Relaxed structures from a DFT study of Mo on Si's site paired with one Si vacancy in Mo5Si3 (I4/mcm)

They can include metastable forms and reference structures, such as a clean host or a free molecule. Learned potentials proposed many of the starting structures, and made any amorphous part.

A periodic cell (Mo81Si46), relaxed in r2SCAN:
127
Lattice="9.6412 -9.6412 0 -9.6412 -9.6412 0 9.6412 0 -9.7875" pbc="T T T"
Mo 12.305 -15.213 -9.777
Si 11.264 -12.861 -9.761
Mo 13.72 -12.296 -9.762
Mo 11.821 -10.373 -9.785
Mo 17.127 -8.887 -9.774
Si 12.856 -8.021 -9.78
Mo 10.391 -7.466 -9.782
Mo 6.99 -4.053 -9.783
Si 8.042 -16.071 -9.697
Si 6.479 -11.288 -9.679
Si 4.786 -14.458 -8.583
Si 0.008 -9.631 -8.567
Mo 4.831 -9.648 -8.562
Si 9.642 -9.618 -8.576
Mo 14.49 -9.61 -8.56
Si 4.831 -4.825 -8.566
Mo 9.627 -4.819 -8.592
Mo 9.675 -14.477 -8.489
Mo 2.638 -13.708 -7.354
Mo 7.892 -12.675 -7.423
Mo 5.419 -12.292 -7.352
Mo 0.714 -11.805 -7.354
Mo 10.44 -11.754 -7.364
Si 6.41 -7.981 -7.354
Mo 8.887 -7.469 -7.359
Mo 13.704 -6.969 -7.372
Mo 6.991 -5.538 -7.356
Mo 7.487 -0.734 -7.364
Mo 8.978 -17.129 -7.287
Mo 6.887 -15.15 -7.322
Mo 12.338 -13.729 -7.334
Si 3.163 -11.23 -7.341
Si 12.878 -11.23 -7.336
Mo 7.469 -10.229 -7.328
Mo 2.178 -8.889 -7.347
Mo 11.791 -8.899 -7.342
Mo 4.075 -6.991 -7.34
Si 11.239 -6.426 -7.347
Si 8.028 -3.204 -7.345
Mo 5.568 -2.658 -7.339
Si 6.468 -17.623 -7.226
Si 1.597 -6.378 -7.211
Si 4.758 -14.431 -6.113
Si 9.191 -14.416 -6.129
Si 0.016 -9.669 -6.124
Mo 4.914 -9.732 -6.091
Si 9.63 -9.628 -6.11
Mo 14.471 -9.629 -6.114
Si 4.845 -4.82 -6.12
Mo 9.632 -4.82 -6.122
Si 11.244 -12.902 -5.036
Mo 8.957 -11.85 -4.958
Mo 5.418 -16.597 -4.886
Mo 7.907 -16.18 -4.886
Mo 2.637 -15.208 -4.887
Mo 6.858 -13.554 -4.905
Si 1.605 -12.863 -4.893
Mo 4.088 -12.242 -4.869
Mo -0.755 -11.816 -4.888
Mo 2.155 -10.392 -4.892
Mo 11.791 -10.395 -4.886
Mo -2.15 -9.028 -4.889
Mo 7.43 -8.898 -4.881
Si 3.279 -8.091 -4.905
Si 12.806 -8.049 -4.899
Mo 0.821 -7.542 -4.878
Mo 10.349 -7.487 -4.884
Mo 5.574 -6.981 -4.894
Si 8.036 -6.436 -4.895
Mo 2.691 -5.574 -4.903
Mo 6.987 -4.098 -4.883
Mo 4.071 -2.657 -4.891
Si 6.41 -1.644 -4.889
Mo 0.038 -4.816 -3.768
Mo -0.013 -14.462 -3.651
Si 4.781 -14.428 -3.655
Si 0.012 -9.667 -3.66
Mo 4.91 -9.731 -3.698
Si 9.613 -9.662 -3.679
Mo -4.809 -9.624 -3.659
Si 4.825 -4.817 -3.671
Si 8.028 -12.827 -2.567
Mo 0.756 -11.81 -2.467
Mo 7.467 -10.376 -2.454
Mo 2.19 -8.903 -2.454
Si -3.161 -7.974 -2.549
Mo -0.676 -7.495 -2.473
Mo 4.084 -6.996 -2.465
Si 1.619 -6.418 -2.466
Mo 6.987 -5.58 -2.46
Mo -2.691 -5.48 -2.467
Mo 2.659 -4.071 -2.464
Si 3.219 -1.6 -2.452
Mo 2.152 -18.541 -2.441
Mo 4.067 -16.624 -2.414
Si 1.601 -16.072 -2.435
Mo 2.652 -13.723 -2.431
Si -1.609 -12.854 -2.399
Mo -4.069 -12.302 -2.444
Mo 5.538 -12.288 -2.415
Si 3.211 -11.253 -2.441
Mo -2.159 -10.39 -2.42
Si 6.435 -8.035 -2.438
Mo 8.898 -7.486 -2.43
Mo 0.743 -2.163 -2.441
Mo -0.022 -4.807 -1.275
Mo -0.007 -14.467 -1.189
Si 4.813 -14.453 -1.214
Mo -4.773 -9.638 -1.22
Si 0.025 -9.633 -1.229
Mo 4.821 -9.634 -1.232
Si 9.632 -9.647 -1.228
Si 4.808 -4.831 -1.238
Mo -5.578 -12.299 -0.05
Si -1.614 -6.422 -0.066
Mo 0.754 -17.118 -0.014
Mo -2.685 -13.775 -0.022
Mo -0.666 -11.775 -0.009
Si 6.427 -11.232 -0.012
Mo -7.48 -10.384 -0.014
Mo -2.153 -8.884 -0.046
Si -6.419 -8.038 -0.01
Mo -4.068 -6.978 -0.009
Mo 5.567 -6.987 -0.008
Mo 2.649 -5.556 -0.019
Si 1.596 -3.211 -0.029
Mo -0.751 -2.159 -0.013

A periodic cell (Mo81Si46), relaxed in r2SCAN:
127
Lattice="9.6412 -9.6412 0 -9.6412 -9.6412 0 9.6412 0 -9.7875" pbc="T T T"
Si 8.038 -16.069 -9.751
Si 11.235 -12.855 -9.76
Mo 11.8 -10.38 -9.778
Mo 17.119 -8.884 -9.765
Si 3.222 -8.027 -9.786
Mo 5.582 -6.989 -9.777
Mo 6.985 -4.052 -9.761
Mo 13.696 -12.304 -9.74
Mo 8.884 -11.814 -9.728
Si 6.436 -11.25 -9.736
Si 4.778 -14.465 -8.593
Si 0.007 -9.653 -8.563
Si 9.635 -9.636 -8.563
Mo 14.48 -9.626 -8.563
Si 4.831 -4.83 -8.563
Mo 9.632 -4.83 -8.597
Mo 9.636 -14.465 -8.486
Mo 4.822 -9.645 -8.549
Mo 6.909 -15.24 -7.469
Si 1.688 -6.503 -7.498
Mo 5.535 -12.313 -7.386
Mo 10.408 -11.786 -7.36
Si 3.204 -11.274 -7.351
Mo 11.802 -8.892 -7.354
Mo 13.707 -6.965 -7.367
Mo 7.487 -0.745 -7.352
Si 6.465 -17.668 -7.256
Mo 8.974 -17.148 -7.312
Mo 2.661 -13.747 -7.339
Mo 12.309 -13.745 -7.33
Mo 0.733 -11.816 -7.34
Si 12.86 -11.243 -7.33
Mo 7.521 -10.431 -7.289
Mo 2.168 -8.941 -7.337
Si 6.45 -8.072 -7.327
Mo 8.891 -7.484 -7.344
Mo 4.12 -6.989 -7.338
Si 11.238 -6.428 -7.343
Mo 6.99 -5.575 -7.35
Si 8.029 -3.217 -7.345
Mo 5.556 -2.663 -7.338
Mo 8.05 -13.087 -6.801
Si 9.885 -14.846 -6.132
Si 4.923 -14.404 -6.108
Si 0.005 -9.668 -6.119
Mo 4.864 -9.715 -6.095
Si 9.673 -9.605 -6.117
Mo 14.467 -9.631 -6.118
Si 4.842 -4.825 -6.117
Mo 9.625 -4.828 -6.124
Mo 7.825 -15.973 -4.962
Si 11.269 -12.853 -5.005
Mo 5.412 -16.623 -4.904
Mo 2.677 -15.201 -4.898
Si 1.565 -12.867 -4.89
Mo 3.999 -12.316 -4.905
Mo -0.773 -11.797 -4.886
Mo 2.134 -10.381 -4.882
Mo 11.83 -10.377 -4.884
Mo 7.481 -8.967 -4.882
Mo -2.136 -8.912 -4.897
Si 3.235 -8.064 -4.92
Si 12.814 -8.039 -4.892
Mo 0.751 -7.516 -4.884
Mo 10.376 -7.452 -4.887
Mo 5.559 -6.992 -4.894
Si 8.017 -6.456 -4.898
Mo 2.659 -5.543 -4.93
Mo 6.985 -4.093 -4.888
Mo 4.093 -2.655 -4.888
Si 6.427 -1.608 -4.892
Mo 6.519 -11.677 -4.827
Mo 9.068 -11.673 -4.816
Mo -0.004 -4.725 -3.786
Mo -0.022 -14.466 -3.653
Si 4.901 -14.396 -3.683
Si -0.002 -9.659 -3.658
Mo 4.855 -9.701 -3.685
Mo -4.802 -9.623 -3.66
Si 4.819 -4.825 -3.678
Si 9.678 -9.586 -3.639
Si 7.978 -12.795 -2.593
Mo 2.665 -13.729 -2.453
Mo -4.073 -12.3 -2.45
Mo 2.159 -8.882 -2.451
Si -3.174 -7.977 -2.525
Si 6.413 -8.033 -2.457
Mo -0.709 -7.483 -2.504
Mo 4.051 -6.986 -2.472
Si 1.574 -6.388 -2.497
Mo 6.983 -5.573 -2.455
Mo 2.664 -4.073 -2.461
Mo 2.176 -18.525 -2.43
Mo 4.091 -16.596 -2.433
Si 1.608 -16.065 -2.45
Si -1.612 -12.85 -2.411
Mo 5.478 -12.303 -2.361
Mo 0.727 -11.809 -2.441
Si 3.173 -11.246 -2.443
Mo -2.162 -10.376 -2.425
Mo 7.501 -10.329 -2.426
Mo 8.883 -7.469 -2.438
Mo -2.68 -5.489 -2.399
Mo 0.771 -2.145 -2.379
Si 3.229 -1.597 -2.45
Mo -0.038 -4.776 -1.284
Mo -0.004 -14.464 -1.192
Si 4.81 -14.468 -1.211
Mo -4.789 -9.626 -1.22
Si 0 -9.647 -1.218
Mo 4.811 -9.643 -1.232
Si 9.647 -9.64 -1.21
Si 4.818 -4.83 -1.239
Si -1.612 -6.426 -0.07
Mo 0.746 -17.133 -0.036
Mo 2.667 -15.198 -0.014
Mo -2.673 -13.716 -0.009
Mo -5.573 -12.303 -0.048
Si 6.425 -11.238 -0.015
Mo -7.468 -10.392 -0.001
Mo -2.153 -8.894 -0.01
Si 3.204 -8.028 0.001
Mo 0.738 -7.47 -0.01
Mo 5.55 -6.993 -0.029
Mo 2.64 -5.561 -0.037
Si 1.6 -3.214 -0.006
Mo -0.759 -2.165 -0.004

A periodic cell (Mo81Si46), relaxed in r2SCAN:
127
Lattice="9.6412 -9.6412 0 -9.6412 -9.6412 0 9.6412 0 -9.7875" pbc="T T T"
Mo 12.306 -15.203 -9.783
Mo 6.974 -13.72 -9.765
Si 11.256 -12.854 -9.764
Mo 13.722 -12.295 -9.77
Mo 8.926 -11.781 -9.786
Mo 17.13 -8.864 -9.758
Si 12.856 -8.026 -9.785
Mo 6.991 -4.047 -9.785
Si 8.045 -16.051 -9.723
Si 6.456 -11.262 -9.721
Si 4.792 -14.459 -8.58
Si 0.015 -9.654 -8.572
Mo 4.825 -9.638 -8.56
Si 9.652 -9.603 -8.578
Mo 14.496 -9.614 -8.564
Si 4.828 -4.82 -8.566
Mo 9.637 -4.817 -8.594
Mo 9.674 -14.474 -8.485
Mo 6.925 -15.179 -7.364
Mo 0.737 -11.812 -7.355
Mo 10.47 -11.73 -7.435
Mo 7.482 -10.261 -7.384
Mo 13.698 -6.982 -7.38
Mo 6.988 -5.542 -7.353
Mo 7.486 -0.745 -7.374
Mo 8.976 -17.151 -7.312
Mo 2.648 -13.71 -7.348
Mo 12.317 -13.712 -7.323
Mo 5.518 -12.317 -7.334
Si 3.215 -11.25 -7.334
Si 12.894 -11.228 -7.349
Mo 2.172 -8.908 -7.347
Mo 11.783 -8.894 -7.335
Si 6.426 -7.989 -7.349
Mo 8.914 -7.475 -7.345
Mo 4.08 -6.973 -7.345
Si 1.625 -6.41 -7.28
Si 11.241 -6.42 -7.343
Si 8.034 -3.211 -7.348
Mo 5.564 -2.663 -7.338
Si 6.468 -17.638 -7.228
Mo 8.071 -12.738 -7.133
Si 9.379 -14.731 -6.116
Si 4.765 -14.47 -6.126
Si 0.021 -9.678 -6.121
Mo 4.879 -9.676 -6.101
Si 9.589 -9.742 -6.097
Mo 14.47 -9.636 -6.117
Si 4.834 -4.81 -6.121
Mo 9.64 -4.81 -6.123
Si 11.09 -12.848 -5.022
Mo 5.393 -16.631 -4.888
Mo 2.63 -15.223 -4.888
Mo 6.916 -13.836 -4.892
Si 1.623 -12.852 -4.893
Mo 4.129 -12.302 -4.884
Mo -0.755 -11.822 -4.89
Mo 6.801 -11.338 -4.888
Mo 2.169 -10.387 -4.892
Mo 11.768 -10.427 -4.915
Mo -2.166 -9.082 -4.891
Mo 7.488 -8.819 -4.892
Si 3.251 -8.056 -4.909
Si 12.783 -8.072 -4.899
Mo 0.801 -7.518 -4.892
Mo 10.349 -7.502 -4.895
Mo 5.543 -6.95 -4.895
Mo -1.781 -6.645 -4.857
Si 8.037 -6.402 -4.9
Mo 2.66 -5.529 -4.925
Mo 6.977 -4.093 -4.883
Mo 4.036 -2.667 -4.897
Si 6.389 -1.668 -4.888
Mo -0.007 -14.453 -3.651
Si 4.78 -14.471 -3.651
Si 0.018 -9.671 -3.664
Mo 4.87 -9.675 -3.69
Si 9.591 -9.733 -3.694
Mo -4.823 -9.638 -3.662
Mo -0.014 -4.82 -3.734
Si 4.812 -4.814 -3.671
Si 8.023 -12.783 -2.66
Si -3.171 -7.995 -2.551
Mo 2.141 -18.551 -2.457
Mo 0.754 -11.816 -2.452
Si 3.217 -11.248 -2.455
Mo 2.178 -8.889 -2.456
Mo -0.678 -7.512 -2.455
Mo 4.072 -6.982 -2.453
Si 1.607 -6.404 -2.491
Mo 6.99 -5.566 -2.453
Mo 2.659 -4.073 -2.466
Si 3.214 -1.607 -2.454
Mo 4.058 -16.629 -2.406
Si 1.598 -16.071 -2.444
Mo 2.656 -13.716 -2.442
Si -1.614 -12.855 -2.404
Mo -4.078 -12.305 -2.446
Mo 5.534 -12.314 -2.445
Mo -2.162 -10.396 -2.42
Mo 7.495 -10.312 -2.382
Si 6.424 -8.008 -2.449
Mo 8.909 -7.49 -2.439
Mo -2.675 -5.521 -2.395
Mo 0.75 -2.155 -2.433
Mo -0.035 -4.796 -1.275
Mo -0.004 -14.462 -1.189
Si 4.812 -14.461 -1.211
Mo -4.784 -9.634 -1.226
Si 0.021 -9.65 -1.224
Mo 4.824 -9.635 -1.236
Si 9.661 -9.641 -1.226
Si 4.827 -4.825 -1.231
Mo -2.156 -8.869 -0.053
Mo 0.751 -17.12 -0.005
Mo -5.57 -12.299 -0.037
Si 6.431 -11.235 -0.024
Mo -7.469 -10.401 -0.005
Mo 2.18 -10.377 -0.003
Si -6.428 -8.039 -0.007
Mo 0.755 -7.461 -0.01
Mo -4.069 -6.983 0.001
Mo 5.572 -6.982 -0.004
Si -1.61 -6.419 -0.038
Mo 2.653 -5.55 -0.029
Si 1.598 -3.209 -0.048
Mo -0.755 -2.16 -0.006

A periodic cell (Mo81Si46), relaxed in r2SCAN:
127
Lattice="9.6412 -9.6412 0 -9.6412 -9.6412 0 9.6412 0 -9.7875" pbc="T T T"
Mo 10.378 -17.127 -9.78
Mo 12.304 -15.2 -9.78
Mo 13.736 -12.251 -9.78
Mo 2.146 -10.382 -9.784
Mo 17.07 -8.915 -9.78
Si 3.209 -8.03 -9.785
Mo 5.561 -6.968 -9.784
Si 6.431 -11.252 -9.748
Si 4.806 -14.471 -8.573
Mo 9.616 -14.437 -8.553
Si -0.028 -9.653 -8.569
Mo 14.544 -9.725 -8.598
Mo 4.823 -9.644 -8.554
Si 9.649 -9.628 -8.573
Si 4.831 -4.794 -8.568
Mo 9.644 -4.823 -8.571
Mo 6.975 -15.204 -7.373
Mo 2.646 -13.726 -7.352
Mo 10.382 -11.797 -7.373
Mo 11.82 -8.905 -7.352
Mo 8.905 -7.467 -7.352
Mo 13.724 -7.001 -7.352
Si 1.604 -6.426 -7.351
Si 8.016 -3.196 -7.376
Si 6.433 -17.672 -7.342
Mo 8.898 -17.126 -7.339
Mo 12.304 -13.72 -7.339
Mo 5.499 -12.325 -7.341
Mo 0.721 -11.801 -7.348
Si 12.85 -11.255 -7.342
Si 3.191 -11.248 -7.346
Mo 7.503 -10.321 -7.341
Mo 2.147 -8.896 -7.343
Si 6.426 -8.012 -7.345
Mo 4.074 -6.969 -7.343
Si 11.252 -6.433 -7.334
Mo 6.979 -5.543 -7.349
Mo 5.551 -2.647 -7.34
Mo 7.466 -0.731 -7.34
Si 7.984 -12.805 -7.244
Si 4.801 -14.489 -6.13
Mo 9.633 -14.455 -6.124
Si -0.009 -9.646 -6.119
Mo 4.823 -9.645 -6.108
Si 9.667 -9.623 -6.13
Mo 14.464 -9.644 -6.133
Si 4.824 -4.813 -6.119
Mo 9.63 -4.811 -6.125
Si 3.213 -17.676 -4.888
Mo 5.576 -16.634 -4.896
Mo 2.66 -15.207 -4.897
Mo 6.964 -13.85 -4.896
Si 1.594 -12.853 -4.901
Mo 4.03 -12.335 -4.908
Mo -0.748 -11.803 -4.893
Mo 9.028 -11.786 -4.896
Mo 6.56 -11.381 -4.898
Mo 2.152 -10.376 -4.897
Mo 11.813 -10.397 -4.896
Mo -2.16 -8.914 -4.88
Mo 7.513 -8.851 -4.908
Si 3.211 -8.033 -4.9
Mo 0.74 -7.482 -4.894
Mo 10.385 -7.482 -4.897
Mo 5.555 -6.974 -4.897
Si -1.597 -6.463 -4.891
Si 8.031 -6.415 -4.901
Mo 2.66 -5.562 -4.894
Mo 6.981 -4.073 -4.893
Si 1.642 -3.225 -4.891
Mo 4.093 -2.661 -4.88
Si 6.428 -1.609 -4.906
Mo -0.001 -14.462 -3.668
Si 4.806 -14.48 -3.664
Mo 4.831 -9.653 -3.67
Mo -4.817 -9.646 -3.672
Si 0 -9.643 -3.67
Si 9.658 -9.628 -3.664
Mo -0.018 -4.804 -3.667
Si 4.821 -4.822 -3.67
Si 7.969 -12.79 -2.515
Mo 5.491 -12.312 -2.455
Si 3.193 -11.25 -2.452
Mo 7.49 -10.313 -2.454
Si 6.428 -8.014 -2.453
Si 1.603 -6.425 -2.454
Mo 2.161 -18.543 -2.443
Mo 4.079 -16.624 -2.443
Si 1.612 -16.075 -2.444
Mo 2.654 -13.727 -2.448
Si -1.609 -12.854 -2.442
Mo -4.076 -12.301 -2.441
Mo 0.733 -11.802 -2.445
Mo -2.162 -10.387 -2.441
Mo 2.169 -8.899 -2.444
Si -3.21 -8.028 -2.444
Mo -0.74 -7.479 -2.444
Mo 8.905 -7.476 -2.448
Mo 4.077 -6.991 -2.444
Mo -2.668 -5.553 -2.416
Mo 6.98 -5.555 -2.445
Mo 2.657 -4.082 -2.444
Mo 0.731 -2.154 -2.417
Si 3.206 -1.611 -2.443
Mo -0.002 -14.461 -1.217
Si 4.819 -14.446 -1.213
Mo 4.92 -9.742 -1.206
Mo -4.816 -9.647 -1.218
Si 0.002 -9.64 -1.226
Si 9.624 -9.642 -1.213
Mo -0.021 -4.8 -1.24
Si 4.818 -4.824 -1.226
Si -1.604 -16.079 0.001
Mo -2.665 -13.719 0
Si 1.617 -12.858 0.001
Mo -5.585 -12.301 -0.024
Mo -0.744 -11.799 0
Mo 2.165 -10.394 -0.004
Mo -2.162 -8.878 -0.024
Si 3.261 -8.082 -0.012
Mo 0.767 -7.478 -0.011
Mo 5.573 -6.987 -0.004
Si -1.616 -6.413 -0.004
Mo 2.656 -5.589 -0.011
Mo -2.635 -4.009 -0.01
Si 1.593 -3.206 -0.005
Mo -0.808 -2.189 -0.01

A periodic cell (Mo81Si46), relaxed in r2SCAN:
127
Lattice="9.6412 -9.6412 0 -9.6412 -9.6412 0 9.6412 0 -9.7875" pbc="T T T"
Mo 10.394 -17.123 -9.785
Mo 12.294 -15.212 -9.782
Si 11.239 -12.855 -9.78
Mo 13.701 -12.299 -9.776
Mo 8.919 -11.781 -9.783
Mo 2.167 -10.383 -9.771
Mo 17.117 -8.898 -9.766
Si 3.222 -8.042 -9.785
Si 12.847 -8.031 -9.781
Mo 5.56 -6.972 -9.781
Mo 12.313 -5.55 -9.779
Mo 8.896 -2.158 -9.783
Si 6.441 -11.314 -9.602
Si 0.007 -9.651 -8.565
Mo 14.459 -9.659 -8.571
Mo 4.846 -9.625 -8.557
Si 9.64 -9.623 -8.575
Si 4.813 -4.811 -8.563
Mo 9.648 -4.815 -8.571
Si 4.866 -14.373 -8.549
Mo 9.593 -14.431 -8.546
Mo 6.966 -15.301 -7.359
Mo 10.326 -11.8 -7.358
Si 6.417 -17.71 -7.336
Mo 8.918 -17.152 -7.342
Mo 2.689 -13.698 -7.334
Mo 12.29 -13.716 -7.343
Mo 7.651 -12.758 -7.338
Mo 0.773 -11.799 -7.339
Si 3.353 -11.31 -7.34
Si 12.825 -11.259 -7.342
Mo 7.467 -10.254 -7.336
Mo 2.171 -8.926 -7.343
Mo 11.801 -8.9 -7.345
Si 6.423 -7.964 -7.346
Mo 8.897 -7.466 -7.342
Mo 4.059 -6.963 -7.339
Mo 13.721 -6.966 -7.344
Si 1.584 -6.415 -7.338
Si 11.264 -6.424 -7.343
Mo 6.985 -5.523 -7.341
Si 8.043 -3.203 -7.346
Mo 5.559 -2.651 -7.346
Mo 7.488 -0.754 -7.345
Si 4.864 -14.377 -6.149
Mo 9.583 -14.424 -6.139
Si 0.002 -9.651 -6.118
Mo 14.452 -9.657 -6.117
Mo 4.851 -9.613 -6.113
Si 9.653 -9.618 -6.124
Si 4.814 -4.806 -6.12
Mo 9.646 -4.816 -6.124
Mo 6.497 -11.403 -4.963
Mo 5.546 -16.627 -4.901
Mo 2.679 -15.198 -4.912
Mo 6.971 -13.867 -4.867
Si 1.601 -12.85 -4.893
Mo 4.039 -12.318 -4.861
Mo -0.743 -11.802 -4.901
Mo 8.997 -11.777 -4.912
Mo 2.158 -10.371 -4.907
Mo 11.804 -10.398 -4.896
Mo -2.165 -8.927 -4.897
Mo 7.494 -8.864 -4.874
Si 3.205 -8.029 -4.901
Si 12.848 -8.036 -4.902
Mo 0.739 -7.481 -4.893
Mo 10.386 -7.479 -4.897
Mo 5.546 -6.963 -4.895
Si -1.605 -6.481 -4.896
Si 8.032 -6.422 -4.902
Mo 2.652 -5.559 -4.896
Mo 6.983 -4.077 -4.895
Si 1.621 -3.219 -4.904
Mo 4.088 -2.655 -4.889
Si 6.43 -1.611 -4.893
Mo -0.006 -14.458 -3.666
Si 4.796 -14.485 -3.669
Mo -4.823 -9.648 -3.661
Si -0.007 -9.644 -3.673
Mo 4.815 -9.627 -3.675
Si 9.661 -9.629 -3.664
Mo -0.009 -4.816 -3.681
Si 4.816 -4.812 -3.672
Si 1.612 -16.072 -2.462
Si 7.993 -12.816 -2.546
Mo -4.061 -12.302 -2.456
Mo 0.742 -11.8 -2.463
Si 3.203 -11.249 -2.457
Mo 7.496 -10.345 -2.462
Si -3.209 -8.036 -2.458
Mo -0.743 -7.478 -2.452
Mo 4.068 -6.972 -2.454
Mo 6.979 -5.575 -2.478
Mo 2.651 -4.066 -2.458
Mo 2.164 -18.55 -2.438
Mo 4.077 -16.631 -2.435
Mo 2.647 -13.721 -2.44
Si -1.605 -12.856 -2.422
Mo 5.519 -12.329 -2.431
Mo -2.167 -10.399 -2.435
Mo 2.149 -8.896 -2.45
Si 6.426 -8.026 -2.439
Mo 8.902 -7.478 -2.446
Si 1.604 -6.418 -2.433
Mo -2.666 -5.58 -2.4
Mo 0.746 -2.157 -2.409
Si 3.216 -1.617 -2.422
Mo -0.002 -14.465 -1.211
Si 4.808 -14.469 -1.218
Mo -4.789 -9.664 -1.214
Si -0.003 -9.636 -1.228
Mo 4.818 -9.644 -1.233
Si 9.643 -9.636 -1.218
Mo -0.024 -4.793 -1.24
Si 4.801 -4.826 -1.227
Mo -2.677 -13.79 -0.057
Si -1.606 -16.097 -0.002
Mo -5.564 -12.308 -0.046
Si 6.432 -11.253 -0.039
Mo 2.153 -10.388 -0.002
Mo -2.171 -8.881 -0.046
Mo 0.74 -7.474 -0.007
Mo 5.544 -6.975 -0.001
Si -1.609 -6.421 0
Mo -2.661 -4.073 -0.001
Si 1.612 -3.204 0.001

A periodic cell (Mo81Si46), relaxed in r2SCAN:
127
Lattice="9.6412 -9.6412 0 -9.6412 -9.6412 0 9.6412 0 -9.7875" pbc="T T T"
Mo 13.67 -12.32 -9.757
Si 6.437 -11.259 -9.751
Mo 17.135 -8.863 -9.764
Si 12.848 -8.035 -9.786
Mo 6.98 -4.208 -9.783
Si 4.811 -14.467 -8.568
Mo 9.617 -14.443 -8.553
Mo 4.824 -9.651 -8.553
Si 0.014 -9.633 -8.562
Si 9.638 -9.64 -8.57
Mo 14.469 -9.647 -8.575
Si 4.806 -4.837 -8.571
Mo 9.64 -4.826 -8.566
Mo 6.976 -15.206 -7.371
Mo 10.375 -11.802 -7.361
Si 12.845 -11.258 -7.353
Si 6.429 -8.025 -7.351
Si 1.61 -6.429 -7.368
Si 7.999 -3.181 -7.433
Mo 7.492 -0.709 -7.368
Si 6.429 -17.666 -7.333
Mo 8.905 -17.118 -7.338
Mo 2.649 -13.724 -7.347
Mo 12.29 -13.724 -7.337
Si 7.998 -12.822 -7.252
Mo 5.528 -12.328 -7.35
Mo 0.734 -11.802 -7.324
Si 3.203 -11.258 -7.331
Mo 7.492 -10.35 -7.317
Mo 2.155 -8.907 -7.34
Mo 11.796 -8.907 -7.344
Mo 8.905 -7.477 -7.347
Mo 4.075 -6.977 -7.343
Mo 13.716 -6.977 -7.342
Si 11.251 -6.429 -7.317
Mo 6.976 -5.564 -7.313
Mo 5.528 -2.687 -7.335
Si 4.806 -14.478 -6.113
Mo 9.64 -14.467 -6.119
Mo 14.466 -9.651 -6.131
Si -0.004 -9.64 -6.115
Mo 4.827 -9.647 -6.109
Si 9.655 -9.633 -6.123
Si 4.811 -4.826 -6.116
Mo 9.617 -4.801 -6.132
Mo 5.558 -16.621 -4.89
Mo 2.673 -15.206 -4.883
Mo 6.98 -13.849 -4.902
Si 1.596 -12.853 -4.895
Mo 4.029 -12.32 -4.927
Mo -0.744 -11.801 -4.892
Mo 8.997 -11.796 -4.874
Mo 2.151 -10.373 -4.882
Mo 11.806 -10.403 -4.897
Mo -2.164 -8.914 -4.875
Mo 7.494 -8.862 -4.921
Si 3.206 -8.035 -4.898
Si 12.855 -8.04 -4.888
Mo 0.741 -7.476 -4.888
Mo 10.386 -7.484 -4.897
Mo 5.548 -6.971 -4.896
Si -1.6 -6.473 -4.89
Si 8.031 -6.425 -4.894
Mo 2.651 -5.566 -4.887
Mo 6.982 -4.078 -4.895
Si 1.625 -3.226 -4.894
Mo 4.082 -2.659 -4.884
Si 6.437 -1.617 -4.934
Mo 6.49 -11.41 -4.789
Mo 0 -14.464 -3.673
Mo -4.814 -9.66 -3.675
Si -0.002 -9.648 -3.67
Mo 4.837 -9.614 -3.669
Si 9.653 -9.629 -3.67
Mo -0.047 -4.789 -3.653
Si 4.819 -4.813 -3.672
Si 4.845 -14.384 -3.646
Mo 2.172 -18.547 -2.449
Mo 4.083 -16.613 -2.448
Si 1.623 -16.071 -2.449
Mo 2.675 -13.699 -2.448
Si -1.594 -12.849 -2.449
Si 7.775 -12.762 -2.449
Mo -4.072 -12.296 -2.448
Mo 0.765 -11.796 -2.449
Si 3.34 -11.306 -2.448
Mo -2.158 -10.396 -2.449
Mo 7.455 -10.269 -2.449
Mo 2.158 -8.926 -2.449
Si -3.218 -8.041 -2.449
Si 6.42 -7.967 -2.449
Mo -0.735 -7.504 -2.449
Mo 8.901 -7.483 -2.449
Mo 4.053 -6.957 -2.449
Si 1.586 -6.421 -2.449
Mo -2.668 -5.58 -2.449
Mo 6.985 -5.532 -2.449
Mo 2.656 -4.076 -2.449
Mo 0.706 -2.174 -2.449
Si 3.199 -1.618 -2.449
Si 4.845 -14.384 -1.251
Mo 0 -14.464 -1.224
Mo -4.814 -9.661 -1.222
Si -0.002 -9.648 -1.227
Mo 4.837 -9.613 -1.228
Si 9.653 -9.629 -1.227
Mo -0.047 -4.789 -1.244
Si 4.819 -4.813 -1.225
Mo 6.49 -11.411 -0.109
Mo 0.745 -17.125 0
Si -1.61 -16.066 -0.003
Mo 2.673 -15.206 -0.014
Mo -2.659 -13.72 -0.002
Si 1.595 -12.853 -0.002
Mo -5.559 -12.3 -0.013
Mo -0.744 -11.801 -0.005
Mo -7.476 -10.403 0
Mo 2.151 -10.373 -0.015
Mo -2.164 -8.914 -0.022
Si -6.427 -8.04 -0.009
Mo 0.741 -7.476 -0.009
Mo -4.083 -6.98 -0.007
Mo 5.548 -6.971 -0.001
Si -1.6 -6.473 -0.007
Mo 2.651 -5.566 -0.01
Si 1.625 -3.226 -0.003
Mo -0.644 -2.154 -0.023
